Relaxed structures: P63/m Ca5P3O12F(0001) on P63/mmc MoTe2(0001)

1 cell of Ca5P3O12F(0001) on 7 of MoTe2(0001), with [2-1-10] along [5-4-10]; the film is strained by +0.7% and +0.7% in the plane and −0.3% along its normal. The learned potential PET-MAD placed the film on the substrate, for up to three pairs of terminations. DFT then relaxed up to 6 Å on each side of the interface, with the rest of the substrate held and the rest of the film rigid, and the same atoms of each slab alone.

The interface (30 Ca, 6 F, 28 Mo, 72 O, 18 P and 56 Te atoms), relaxed in r2SCAN+rVV10:
210
Lattice="-1.7729 9.2123 0 -7.0916 -6.1415 0 0 0 60.48" pbc="T T F"
Te -7.097 -2.047 6.565
Te -3.551 -2.047 6.565
Te -5.324 1.024 6.565
Te -1.778 1.024 6.565
Te -7.097 4.094 6.565
Te -3.551 4.094 6.565
Te -1.778 7.165 6.565
Mo -7.099 -4.094 8.354
Mo -5.326 -1.023 8.354
Mo -1.78 -1.023 8.354
Mo -7.099 2.048 8.354
Mo -3.553 2.048 8.354
Mo -5.326 5.119 8.354
Mo -1.78 5.119 8.354
Te -7.098 -2.047 10.148
Te -3.552 -2.047 10.148
Te -5.325 1.023 10.148
Te -1.779 1.023 10.148
Te -7.098 4.094 10.148
Te -3.552 4.094 10.148
Te -1.779 7.165 10.148
Te -7.092 -4.094 13.626
Te -5.319 -1.024 13.626
Te -1.773 -1.024 13.626
Te -7.092 2.047 13.626
Te -3.546 2.047 13.626
Te -5.319 5.118 13.626
Te -1.773 5.118 13.626
Mo -7.092 -2.047 15.421
Mo -3.546 -2.047 15.421
Mo -5.319 1.024 15.421
Mo -1.773 1.024 15.421
Mo -7.092 4.094 15.421
Mo -3.546 4.094 15.421
Mo -1.773 7.165 15.421
Te -7.092 -4.094 17.217
Te -5.319 -1.024 17.217
Te -1.773 -1.024 17.217
Te -7.092 2.047 17.217
Te -3.546 2.047 17.217
Te -5.319 5.118 17.217
Te -1.773 5.118 17.217
Te -7.092 -2.047 20.746
Te -3.546 -2.047 20.746
Te -5.319 1.024 20.746
Te -1.773 1.024 20.746
Te -7.092 4.094 20.746
Te -3.546 4.094 20.746
Te -1.773 7.165 20.746
Mo -7.092 -4.094 22.541
Mo -5.319 -1.024 22.541
Mo -1.773 -1.024 22.541
Mo -7.092 2.047 22.541
Mo -3.546 2.047 22.541
Mo -5.319 5.118 22.541
Mo -1.773 5.118 22.541
Te -7.092 -2.047 24.336
Te -3.546 -2.047 24.336
Te -5.319 1.024 24.336
Te -1.773 1.024 24.336
Te -7.092 4.094 24.336
Te -3.546 4.094 24.336
Te -1.773 7.165 24.336
Te -7.156 -4.226 27.824
Te -1.822 -1.156 27.846
Te -5.368 -1.137 27.848
Te -7.145 1.922 27.833
Te -3.604 1.932 27.827
Te -5.38 4.994 27.847
Te -1.818 4.994 27.825
Mo -7.153 -2.19 29.621
Mo -3.601 -2.172 29.636
Mo -5.371 0.927 29.638
Mo -1.843 0.906 29.623
Mo -7.178 3.955 29.63
Mo -3.581 3.97 29.625
Mo -1.807 7.022 29.635
Te -7.174 -4.232 31.426
Te -5.4 -1.131 31.401
Te -1.8 -1.145 31.407
Te -7.149 1.923 31.449
Te -3.596 1.944 31.436
Te -5.385 4.957 31.391
Te -1.807 4.977 31.434
Ca -3.666 -2.28 34.017
O -5.937 -3.322 34.199
O -3.444 0.205 34.197
O -3.399 5.466 34.205
O -5.405 1.445 35.314
F -1.891 2.83 35.264
O -7.831 3.56 35.296
O -1.347 6.536 35.332
P -5.584 -4.204 35.417
P -4.37 0.326 35.428
P -2.838 6.215 35.433
Ca -7.285 -1.762 35.502
Ca -1.404 0.579 35.505
Ca -4.09 3.512 35.506
O -5.023 -1.077 35.602
O -5.814 5.126 35.579
O -3.718 7.491 35.585
O -6.228 -3.539 36.659
O -3.459 0.568 36.656
O -3.112 5.326 36.672
Ca -7.226 1.807 36.886
Ca -3.673 -2.317 37.231
O -7.359 -1.01 37.629
O -0.688 0.213 37.623
O -4.754 3.071 37.624
P -6.441 -0.781 38.841
P -0.97 -0.682 38.842
O -5.919 0.67 38.79
O -6.914 3.478 38.803
P -5.396 3.749 38.844
O -1.753 7.348 38.804
Ca -6.816 -4.048 38.855
O -5.276 -1.788 38.862
O -2.429 -1.177 38.854
Ca -3.623 1.281 38.858
F -1.907 2.805 38.867
Ca -2.371 5.055 38.859
O -5.105 5.261 38.866
O -7.333 -0.961 40.084
O -0.685 0.184 40.084
O -4.787 3.066 40.083
Ca -3.678 -2.309 40.551
Ca -7.225 1.786 40.563
O -6.114 -3.588 41.031
O -3.568 0.438 41.03
O -3.126 5.436 41.03
P -5.516 -4.28 42.267
Ca -7.291 -1.791 42.267
O -2.036 -1.723 42.268
O -5.008 -1.178 42.267
P -4.467 0.268 42.266
Ca -1.425 0.562 42.267
O -5.612 1.291 42.266
F -1.905 2.81 42.266
O -7.6 3.43 42.268
Ca -4.092 3.517 42.266
O -5.765 5.187 42.267
P -2.826 6.298 42.267
O -1.369 6.781 42.267
O -6.113 -3.588 43.504
O -3.569 0.44 43.502
O -3.124 5.434 43.503
Ca -3.679 -2.308 43.983
Ca -7.224 1.785 43.97
O -4.788 3.065 44.45
O -7.333 -0.963 44.451
O -0.687 0.186 44.451
Ca -6.808 -4.039 45.687
O -5.29 -1.812 45.687
O -2.443 -1.16 45.687
P -6.435 -0.79 45.687
P -0.986 -0.679 45.687
O -5.894 0.656 45.686
Ca -3.609 1.269 45.686
F -1.904 2.809 45.688
O -6.91 3.5 45.687
P -5.386 3.756 45.686
Ca -2.385 5.056 45.687
O -5.078 5.26 45.686
O -1.776 7.342 45.686
O -7.333 -0.961 46.924
O -0.685 0.184 46.924
O -4.787 3.066 46.922
Ca -3.678 -2.309 47.391
Ca -7.225 1.786 47.403
O -6.114 -3.588 47.871
O -3.568 0.438 47.87
O -3.126 5.436 47.87
P -5.507 -4.268 49.111
Ca -7.291 -1.799 49.103
P -4.463 0.256 49.108
Ca -1.434 0.561 49.102
O -5.622 1.269 49.087
F -1.904 2.807 49.078
O -7.574 3.433 49.093
Ca -4.086 3.521 49.099
P -2.837 6.3 49.111
O -1.383 6.804 49.09
O -2.059 -1.734 49.163
O -4.991 -1.192 49.157
O -5.761 5.212 49.156
O -6.153 -3.586 50.327
O -3.55 0.478 50.324
O -3.095 5.392 50.323
Ca -7.221 1.785 50.715
Ca -3.683 -2.307 51.076
O -7.432 -1.038 51.304
O -0.711 0.32 51.306
O -4.674 3.017 51.298
Ca -6.81 -4.019 52.443
O -5.858 0.582 52.377
Ca -3.595 1.262 52.439
O -6.864 3.572 52.372
Ca -2.404 5.053 52.441
O -1.859 7.353 52.368
P -6.527 -0.816 52.541
P -0.967 -0.583 52.538
P -5.317 3.694 52.534
O -5.506 -1.949 52.637
O -2.457 -0.907 52.633
O -4.847 5.145 52.627
F -1.905 2.814 52.657
O -7.447 -0.682 53.779
O -0.395 0.143 53.779
O -4.968 2.836 53.773
Ca -7.225 1.791 53.917

The strained slab of P63/m Ca5P3O12F(0001) alone (30 Ca, 6 F, 72 O and 18 P atoms), relaxed in r2SCAN+rVV10:
126
Lattice="-1.7729 9.2123 0 -7.0916 -6.1415 0 0 0 33.6" pbc="T T F"
Ca -3.685 -2.318 6.854
O -5.937 -3.36 7.001
O -3.461 0.153 7.003
O -3.43 5.463 7.003
O -5.401 1.416 8.146
F -1.913 2.8 8.123
O -7.833 3.54 8.143
O -1.366 6.513 8.145
P -5.596 -4.22 8.238
P -4.377 0.287 8.239
P -2.856 6.19 8.238
Ca -7.308 -1.789 8.332
Ca -1.414 0.555 8.332
Ca -4.106 3.492 8.332
O -5.042 -1.114 8.405
O -5.823 5.118 8.406
O -3.736 7.467 8.404
O -6.243 -3.545 9.473
O -3.469 0.506 9.475
O -3.12 5.295 9.475
Ca -7.231 1.776 9.707
Ca -3.683 -2.318 10.058
O -7.362 -1.005 10.45
O -0.708 0.208 10.45
O -4.756 3.053 10.449
O -5.919 0.66 11.621
O -6.919 3.467 11.622
O -1.759 7.34 11.621
Ca -6.82 -4.06 11.676
O -5.285 -1.8 11.684
O -2.434 -1.193 11.684
P -6.447 -0.789 11.667
P -0.978 -0.692 11.666
Ca -3.623 1.268 11.676
F -1.911 2.799 11.689
P -5.4 3.736 11.666
Ca -2.382 5.047 11.676
O -5.107 5.248 11.684
O -7.339 -0.972 12.908
O -0.691 0.173 12.907
O -4.793 3.055 12.906
Ca -3.684 -2.319 13.374
Ca -7.231 1.775 13.387
O -6.12 -3.598 13.855
O -3.574 0.427 13.853
O -3.132 5.425 13.853
P -5.522 -4.29 15.091
Ca -7.297 -1.802 15.091
O -2.042 -1.734 15.092
O -5.014 -1.189 15.091
P -4.473 0.257 15.089
Ca -1.431 0.552 15.091
O -5.618 1.28 15.089
F -1.912 2.799 15.09
O -7.606 3.419 15.091
Ca -4.098 3.507 15.089
O -5.771 5.176 15.09
P -2.832 6.288 15.091
O -1.375 6.771 15.091
O -6.119 -3.598 16.327
O -3.575 0.43 16.326
O -3.13 5.423 16.327
Ca -3.685 -2.319 16.807
Ca -7.23 1.775 16.794
O -7.34 -0.974 17.274
O -0.693 0.175 17.275
O -4.794 3.055 17.273
Ca -6.814 -4.05 18.511
O -5.296 -1.823 18.51
O -2.449 -1.171 18.51
P -6.441 -0.801 18.511
P -0.992 -0.69 18.51
O -5.9 0.646 18.509
Ca -3.615 1.258 18.509
F -1.91 2.799 18.511
O -6.916 3.489 18.51
P -5.393 3.746 18.509
Ca -2.392 5.046 18.51
O -5.084 5.249 18.509
O -1.782 7.331 18.509
O -7.339 -0.972 19.747
O -0.691 0.173 19.747
O -4.793 3.055 19.746
Ca -3.684 -2.319 20.214
Ca -7.231 1.775 20.226
O -6.12 -3.598 20.694
O -3.574 0.427 20.693
O -3.132 5.425 20.693
P -5.513 -4.279 21.934
Ca -7.297 -1.81 21.927
P -4.469 0.245 21.932
Ca -1.44 0.55 21.925
O -5.629 1.258 21.91
F -1.91 2.796 21.902
O -7.581 3.422 21.917
Ca -4.092 3.511 21.923
P -2.844 6.29 21.934
O -1.389 6.794 21.913
O -2.065 -1.745 21.987
O -4.997 -1.202 21.98
O -5.767 5.201 21.98
O -3.556 0.468 23.147
O -3.102 5.382 23.146
O -6.159 -3.597 23.151
Ca -7.228 1.774 23.538
Ca -3.689 -2.318 23.9
O -7.439 -1.049 24.127
O -0.717 0.309 24.13
O -4.68 3.006 24.122
O -5.864 0.572 25.2
O -6.87 3.561 25.196
O -1.865 7.343 25.191
Ca -6.816 -4.03 25.267
Ca -3.601 1.251 25.263
Ca -2.41 5.042 25.265
P -6.533 -0.827 25.365
P -0.973 -0.594 25.362
P -5.323 3.683 25.358
O -5.513 -1.96 25.46
O -2.463 -0.918 25.456
F -1.911 2.803 25.48
O -4.854 5.134 25.45
O -7.453 -0.693 26.602
O -0.401 0.133 26.603
O -4.974 2.825 26.596
Ca -7.231 1.78 26.74
